Relaxed structures from a DFT study of an O vacancy near the interface of Al2O3 on 4H-SiC(0001)

They can include metastable forms and reference structures, such as a clean host or a free molecule. Learned potentials proposed many of the starting structures, and made any amorphous part.

A periodic cell (Al100C150H8O161Si150), relaxed in HSE06:
569
Lattice="10.6706 11.0892 0 -11.5242 11.0892 0 0.2194 0.2714 24.2736" pbc="T T T"
C -3.355 11.879 0.131
C 7.74 11.878 0.113
C -0.783 3.08 0.229
C -3.791 3.745 0.22
C -4.623 6.654 0.224
C 0.431 8.209 0.207
C -5.523 9.622 0.185
C 5.578 9.622 0.187
C -1.208 14.166 0.234
C -4.226 14.824 0.228
C -7.257 15.517 0.185
C 3.847 15.527 0.18
C -5.048 17.738 0.232
C -0.013 19.295 0.197
C 0.032 0.099 0.309
C -7.677 7.51 0.255
C 3.419 7.515 0.292
C -2.427 8.91 0.254
C -8.536 10.472 0.26
C 2.585 10.481 0.282
C -0.377 11.175 0.297
C -6.364 12.599 0.321
C 4.741 12.605 0.324
C -2.877 19.983 0.287
C 2.197 2.329 0.372
C 1.279 5.233 0.368
C -1.646 5.977 0.432
C 1.782 13.427 0.37
C 0.851 16.324 0.364
C -2.077 17.059 0.435
Si -2.5 2.514 0.792
Si -6.367 6.188 0.766
Si 4.727 6.184 0.772
Si -4.212 8.397 0.793
Si 6.876 8.392 0.816
Si -5.05 11.348 0.807
Si 6.051 11.35 0.806
Si -2.928 13.602 0.801
Si 5.174 14.357 0.847
Si 0.444 1.84 0.901
Si -3.375 5.447 0.906
Si 1.693 7.011 0.872
Si -7.192 9.205 0.892
Si 3.914 9.208 0.913
Si -10.246 9.895 0.88
Si 0.87 9.897 0.888
Si -2.104 10.676 0.862
Si 8.98 10.672 0.865
Si 0.027 12.925 0.887
Si -5.933 14.351 0.855
Si -3.805 16.529 0.911
Si 1.262 18.105 0.854
Si 2.621 4.048 1.003
Si -1.19 7.698 0.987
Si -8.052 12.153 0.978
Si 3.057 12.162 0.991
Si 2.201 15.144 1
Si -1.626 18.782 0.998
Si -0.402 4.738 1.057
Si -0.827 15.825 1.06
C -2.506 2.516 2.729
C -6.37 6.224 2.706
C 4.728 6.22 2.712
C -4.198 8.435 2.715
C 6.893 8.432 2.732
C -5.063 11.381 2.727
C 6.036 11.383 2.73
C -2.931 13.606 2.731
C 0.481 1.804 2.792
C -3.373 5.469 2.793
C 1.741 6.963 2.779
C -1.222 7.704 2.844
C -7.22 9.202 2.77
C 3.885 9.203 2.787
C -10.197 9.922 2.776
C 0.91 9.922 2.78
C -2.08 10.664 2.76
C 9.01 10.663 2.765
C -8.063 12.14 2.825
C 3.04 12.147 2.835
C 0.06 12.89 2.782
C -5.931 14.352 2.758
C 5.169 14.357 2.755
C 2.184 15.115 2.848
C -3.8 16.555 2.796
C 1.316 18.057 2.768
C 2.607 4.02 2.85
C -0.388 4.738 2.889
C -0.812 15.828 2.89
C -1.649 18.79 2.853
Si -1.238 1.299 3.401
Si -2.109 4.229 3.434
Si -5.087 4.995 3.388
Si 3.039 5.754 3.415
Si -2.944 7.201 3.407
Si -5.92 7.947 3.354
Si 5.177 7.943 3.368
Si -8.921 8.69 3.408
Si 2.181 8.687 3.413
Si -0.802 9.437 3.418
Si -3.787 10.158 3.377
Si 7.306 10.158 3.386
Si -6.762 10.906 3.409
Si 4.339 10.909 3.418
Si -9.779 11.643 3.42
Si 1.325 11.644 3.42
Si -1.659 12.388 3.395
Si -4.639 13.112 3.366
Si 6.459 13.114 3.368
Si -7.622 13.872 3.434
Si 3.48 13.879 3.437
Si -2.534 15.319 3.435
Si -5.514 16.08 3.391
Si 2.613 16.849 3.413
Si -3.371 18.288 3.414
Si -1.235 20.526 3.423
Si 0.902 3.509 3.467
Si 0.053 6.475 3.462
Si 0.479 14.597 3.462
Si -0.371 17.566 3.464
C -1.233 1.298 5.303
C 0.908 3.507 5.341
C -2.096 4.24 5.323
C -5.083 4.996 5.288
C 3.041 5.739 5.308
C 0.053 6.468 5.338
C -2.944 7.208 5.301
C -5.925 7.948 5.268
C 5.175 7.945 5.277
C -8.913 8.687 5.305
C 2.186 8.683 5.305
C -0.8 9.435 5.305
C -3.79 10.159 5.278
C 7.307 10.16 5.288
C -6.775 10.904 5.298
C 4.326 10.905 5.306
C -9.77 11.642 5.309
C 1.331 11.641 5.308
C -1.655 12.387 5.294
C -4.644 13.115 5.275
C 6.452 13.117 5.28
C -7.626 13.862 5.317
C 3.472 13.867 5.32
C 0.483 14.597 5.337
C -2.519 15.331 5.32
C -5.507 16.082 5.289
C 2.613 16.833 5.309
C -0.371 17.561 5.341
C -3.368 18.297 5.306
C -1.229 20.527 5.312
Si 0.475 1.782 5.941
Si 2.618 4.01 5.936
Si -0.382 4.738 5.947
Si -3.374 5.483 5.923
Si -6.35 6.231 5.923
Si 4.748 6.227 5.923
Si 1.761 6.961 5.942
Si -1.235 7.708 5.925
Si -4.224 8.44 5.917
Si 6.878 8.44 5.923
Si -7.202 9.179 5.921
Si 3.896 9.177 5.922
Si 0.908 9.915 5.93
Si -2.087 10.661 5.915
Si 9.008 10.663 5.926
Si -5.067 11.39 5.91
Si 6.032 11.393 5.921
Si -8.058 12.134 5.924
Si 3.041 12.136 5.926
Si 0.053 12.869 5.935
Si -2.946 13.607 5.923
Si 8.148 13.607 5.935
Si -5.914 14.356 5.915
Si 5.183 14.359 5.921
Si 2.191 15.102 5.938
Si -0.806 15.83 5.944
Si -3.798 16.573 5.923
Si 1.335 18.055 5.948
Si -1.66 18.8 5.934
Si 0.479 21.007 5.934
C 0.482 1.78 7.826
C 2.621 4.005 7.819
C -0.38 4.735 7.829
C -3.363 5.487 7.806
C 4.752 6.226 7.811
C 1.761 6.95 7.823
C -1.232 7.709 7.801
C -4.227 8.44 7.809
C 6.879 8.441 7.813
C -7.206 9.182 7.821
C 3.891 9.177 7.816
C 0.912 9.905 7.813
C -2.088 10.661 7.8
C 9.011 10.663 7.815
C -5.075 11.387 7.797
C 6.025 11.388 7.811
C -8.057 12.136 7.808
C 3.041 12.136 7.81
C 0.059 12.867 7.817
C -2.948 13.608 7.811
C 8.145 13.605 7.83
C -5.908 14.36 7.803
C 5.186 14.362 7.81
C 2.19 15.098 7.824
C -0.804 15.83 7.826
C -3.785 16.579 7.805
C 4.323 17.319 7.816
C 1.334 18.048 7.835
C -1.657 18.804 7.816
C 0.484 21.001 7.821
Si -0.815 3.003 8.446
Si -1.658 5.989 8.439
Si 3.466 7.45 8.448
Si 0.476 8.177 8.445
Si -2.518 8.934 8.434
Si -0.371 11.133 8.43
Si -3.38 11.879 8.433
Si -6.343 12.632 8.418
Si 4.752 12.633 8.427
Si -9.328 13.37 8.444
Si 1.769 13.369 8.445
Si -1.236 14.094 8.428
Si -4.206 14.868 8.447
Si -7.191 15.588 8.434
Si 3.902 15.59 8.44
Si -2.082 17.081 8.444
Si -5.062 17.802 8.449
Si -0.798 22.228 8.441
Si 1.333 5.226 8.454
Si -4.636 6.712 8.455
Si 8.582 8.942 8.456
Si -5.499 9.669 8.462
Si 5.596 9.662 8.458
Si -8.486 10.419 8.456
Si 2.612 10.415 8.45
Si 7.72 11.874 8.459
Si 6.886 14.868 8.46
Si 0.904 16.321 8.462
Si 3.042 18.547 8.457
Si 0.05 19.278 8.459
C -0.831 2.987 10.331
C -1.641 6.004 10.307
C -4.628 6.705 10.343
C 3.455 7.44 10.342
C 0.484 8.159 10.337
C -2.523 8.94 10.311
C 8.582 8.954 10.349
C -0.364 11.117 10.312
C -3.399 11.871 10.327
C -6.342 12.645 10.289
C 4.753 12.644 10.299
C -1.245 14.078 10.303
C -7.186 15.581 10.328
C 3.901 15.584 10.334
C -2.064 17.098 10.316
C -5.055 17.796 10.33
C -0.79 22.22 10.326
C 1.334 5.205 10.356
C 5.583 9.648 10.357
C -5.508 9.665 10.379
C -8.488 10.435 10.365
C 2.609 10.426 10.356
C 7.701 11.858 10.372
C -9.319 13.378 10.351
C 1.775 13.376 10.355
C -4.191 14.888 10.361
C 6.893 14.888 10.378
C 0.9 16.307 10.37
C 3.034 18.546 10.355
C 0.059 19.274 10.357
Si 0.486 1.775 10.909
Si 2.635 4.009 10.939
Si -0.403 4.734 10.93
Si 4.768 6.224 10.934
Si 3.872 9.158 10.946
Si 0.906 9.875 10.946
Si -2.092 10.656 10.901
Si 0.052 12.852 10.891
Si -2.955 13.591 10.88
Si 8.117 13.591 10.912
Si -5.89 14.359 10.905
Si 5.19 14.36 10.926
Si 2.198 15.102 10.944
Si -0.838 15.815 10.938
Si 4.338 17.315 10.944
Si -3.304 5.542 11.031
Si 1.754 6.918 10.962
Si -1.24 7.723 10.952
Si -4.217 8.423 10.996
Si 6.872 8.422 10.994
Si -7.219 9.181 10.96
Si 9.03 10.667 10.952
Si -5.112 11.399 10.978
Si 5.967 11.372 10.981
Si -8.03 12.167 10.957
Si 3.064 12.158 10.957
Si -3.739 16.634 11.019
Si 1.326 18.028 10.964
Si -1.659 18.814 10.969
Si 0.479 20.993 10.972
H 0.535 1.715 12.381
H 4.741 6.198 12.424
H 0.071 12.811 12.365
H 4.306 17.287 12.434
O -0.501 4.695 12.51
O -2.006 10.727 12.533
O -3.059 13.511 12.54
O -0.97 15.733 12.518
O 2.803 4.024 12.62
O 1.839 6.862 12.624
O -1.352 7.895 12.605
O -4.177 8.279 12.592
O 6.906 8.282 12.591
O 3.736 9.23 12.596
O -7.357 9.289 12.618
O 0.876 9.654 12.586
O 9.229 10.778 12.627
O 5.717 11.383 12.598
O -5.324 11.497 12.619
O 3.202 12.245 12.636
O -7.882 12.274 12.628
O 7.955 13.51 12.572
O -5.885 14.279 12.578
O 5.162 14.296 12.598
O 2.343 15.121 12.625
O -3.548 16.799 12.647
O 1.4 18.016 12.624
O -1.764 18.978 12.626
O 0.435 20.834 12.633
O -3.067 5.689 12.664
Al 4.217 10.796 13.446
Al -6.84 10.891 13.53
Al -7.454 14.019 13.521
Al -3.446 18.463 13.542
Al -1.75 4.182 13.631
Al -2.967 7.45 13.56
Al 3.561 13.998 13.567
Al 1.696 19.644 13.636
Al 1.992 8.467 13.671
Al -0.898 9.42 13.682
Al -1.933 12.102 13.749
Al -4.599 13.365 13.69
Al -2.166 15.138 13.657
Al -1.43 20.487 13.72
Al 9.023 12.21 13.781
Al 6.435 13.531 13.795
Al 2.552 5.404 13.933
Al 2.116 16.524 13.929
O -0.797 2.651 14.061
O -1.184 13.678 14.142
O -0.571 11.108 14.387
O -3.798 14.801 14.539
O -3.349 3.82 14.595
O -2.379 8.926 14.614
O -8.354 10.142 14.613
O 2.691 10.134 14.572
O -3.543 12.077 14.588
O 7.443 12.156 14.622
O -6.42 12.98 14.609
O -2.861 19.917 14.595
O 3.952 4.38 14.723
O 2.88 7.065 14.727
O 4.713 13.1 14.656
O 3.481 15.497 14.73
O 2.453 18.192 14.693
O 0.464 8.704 14.767
Al 1.123 11.087 14.884
O 10.113 11.214 14.935
O -9.677 12.63 14.858
O 1.64 12.799 14.864
O 0.82 15.642 14.937
O 0.037 20.145 14.857
Al 0.648 2.782 15.043
O 1.265 4.518 14.951
O -1.312 5.264 15.02
Al -10.043 10.905 14.973
O -1.789 16.278 15.04
O -5.93 10.435 15.148
O 5.103 10.466 15.092
Al 0.293 13.893 15.053
O -3.457 6.849 15.232
O -3.937 17.849 15.228
Al -3.104 5.183 15.73
Al -3.622 16.153 15.685
Al -4.406 11.166 15.777
Al 6.613 11.152 15.76
Al 0.145 5.479 15.978
Al -0.317 16.571 15.956
Al -7.299 9.608 16.113
Al 3.806 9.623 16.051
Al -2.931 8.405 16.225
Al 4.296 12.491 16.246
Al -3.41 19.396 16.2
Al -6.751 12.51 16.269
Al -7.054 15.508 16.412
Al 3.992 15.499 16.416
Al 2.859 7.168 16.485
O 0.506 17.992 16.515
Al 2.4 18.257 16.456
O -0.314 2.372 16.573
Al 0.385 8.605 16.592
O 0.611 10.69 16.611
O -0.526 13.453 16.635
O 0.992 6.867 16.656
Al 10.112 11.706 16.715
O -5.255 15.473 16.73
Al 0.041 19.737 16.736
O -6.561 7.983 16.808
O -8.786 8.847 16.847
O 2.3 8.878 16.807
O 7.292 9.91 16.793
O -10.523 10.772 16.832
O 5.77 15.492 16.756
O 4.537 8.046 16.858
O -3.715 10.025 16.912
O -5.086 12.487 16.87
O 5.958 12.46 16.901
O 3.461 11.131 16.989
O -7.613 11.156 16.975
O -1.824 19.562 17.077
O -1.373 8.474 17.157
O -7.391 13.917 17.164
O 3.621 13.876 17.155
O 2.787 16.627 17.249
O -2.146 5.155 17.294
O 3.28 5.551 17.253
O -2.688 16.012 17.279
O 0.379 4.651 17.597
Al -0.153 12.025 17.598
O -0.1 15.8 17.623
O -3.8 7.472 17.709
Al -4.646 14.036 17.7
Al 6.348 14.066 17.696
Al -1.466 14.604 17.737
O -4.224 18.462 17.73
Al -1.062 3.576 17.754
Al 1.944 10.423 17.859
Al -9.161 11.099 17.966
O 9.05 11.391 18.116
O -2.97 13.661 18.106
O 8.022 13.887 18.118
Al -5.475 7.777 18.188
Al 5.663 7.843 18.232
Al 1.876 5.204 18.385
Al -2.441 6.525 18.367
O 1.454 12.155 18.41
Al 1.442 16.246 18.417
Al -3.046 17.309 18.369
O 0.61 9.105 18.634
Al 7.362 10.418 18.596
O -1.386 11.187 18.569
Al 2.863 13.2 18.604
Al -8.207 13.276 18.632
Al -4.011 10.302 18.695
O 0.042 19.907 18.664
O -5.591 9.483 18.869
O 5.711 9.53 18.91
Al -1.671 19.725 18.872
Al -1.188 9.124 18.983
O 2.371 3.625 19.213
O -0.853 13.661 19.218
O 1.939 14.638 19.208
O -0.53 2.662 19.263
O 2.823 9.913 19.274
O -8.577 10.12 19.317
O -5.406 14.505 19.347
O -1.774 18.026 19.332
O -1.269 7.28 19.435
Al -2.348 12.507 19.411
Al 8.643 12.678 19.351
O 5.688 14.577 19.368
O -5.733 6.463 19.502
O 5.342 6.471 19.539
O -6.843 12.202 19.497
O 4.176 12.277 19.49
O -2.916 9.316 19.617
O 8.354 9.302 19.587
O -4.116 11.888 19.566
O 6.902 11.967 19.582
O 1.691 6.453 19.665
Al -6.887 10.375 19.695
Al 4.408 10.472 19.654
O 1.304 17.512 19.689
O -2.959 5.542 19.76
Al 1.799 8.437 19.843
O -3.5 16.435 19.807
Al 1.373 19.532 19.767
Al -4.615 5.132 19.948
Al -5.172 16.145 19.996
Al 0.987 2.857 20.072
Al 0.59 13.922 20.14
O -7.611 8.26 20.435
Al -5.561 13.057 20.431
Al 5.518 13.14 20.443
O 3.335 8.101 20.686
Al -1.656 6.313 20.927
Al -2.154 17.27 20.935
Al -6.688 6.944 21.011
O -0.898 9.698 20.968
O -10.044 12.461 21.018
Al 4.416 6.889 21.092
O 9.164 12.208 21.129
O 1.108 12.461 21.067
O -1.247 20.779 21.135
O 0.683 4.183 21.195
O -1.886 12.24 21.215
O 0.229 15.269 21.198
Al 1.513 5.813 21.413
Al -2.588 9.189 21.413
Al 8.552 9.186 21.422
O 4.52 10.315 21.433
Al 1.04 16.921 21.42
O 1.367 9.191 21.512
O -6.612 10.334 21.468
Al -0.344 11.339 21.507
Al 10.701 11.385 21.529
O 1 19.968 21.516
O 3.42 5.462 21.613
O -7.127 13.639 21.596
O 3.998 13.667 21.612
O 2.988 16.619 21.61
O -3.273 18.463 21.64
O -0.048 6.874 21.727
O -2.812 7.405 21.727
O -0.581 17.889 21.708
O -4.639 5.153 21.785
O -5.366 7.885 21.835
O -4.325 13.406 21.798
O 6.793 13.45 21.798
O -5.136 16.215 21.827
O 5.715 7.872 21.88
O 7.276 10.345 21.945
O -1.839 4.713 22.022
Al -8.08 9.338 22.05
O -3.838 10.359 21.978
O -2.309 15.742 22.035
Al 3.032 9.348 22.058
Al -8.563 12.542 22.104
Al 2.582 12.55 22.143
Al -3.254 12.022 22.388
Al 7.828 12.029 22.351
Al -3.429 3.973 22.526
Al 0.002 8.556 22.518
Al -5.357 9.595 22.493
Al 5.759 9.595 22.491
Al -3.905 15.02 22.538
Al -0.464 19.595 22.497
Al -4.221 6.79 22.565
Al -7.588 15.14 22.622
Al 3.517 15.189 22.609
Al -4.643 17.872 22.574
Al -0.247 4.215 22.738
Al -0.694 15.305 22.751
O -8.409 10.957 23.026
O -7.537 8.065 23.111
O -1.739 9.16 23.133
O 2.786 10.983 23.06
O 0.337 0.448 23.174
O 2.595 2.808 23.192
O 1.223 5.269 23.229
O 3.517 8.07 23.162
O -0.035 11.434 23.16
O 2.185 13.925 23.191
O 0.782 16.37 23.224
O -2.227 20.156 23.17
H -6.171 12.868 23.5
H 4.934 12.876 23.504
H -1.373 6.293 23.618
H -1.8 17.385 23.621
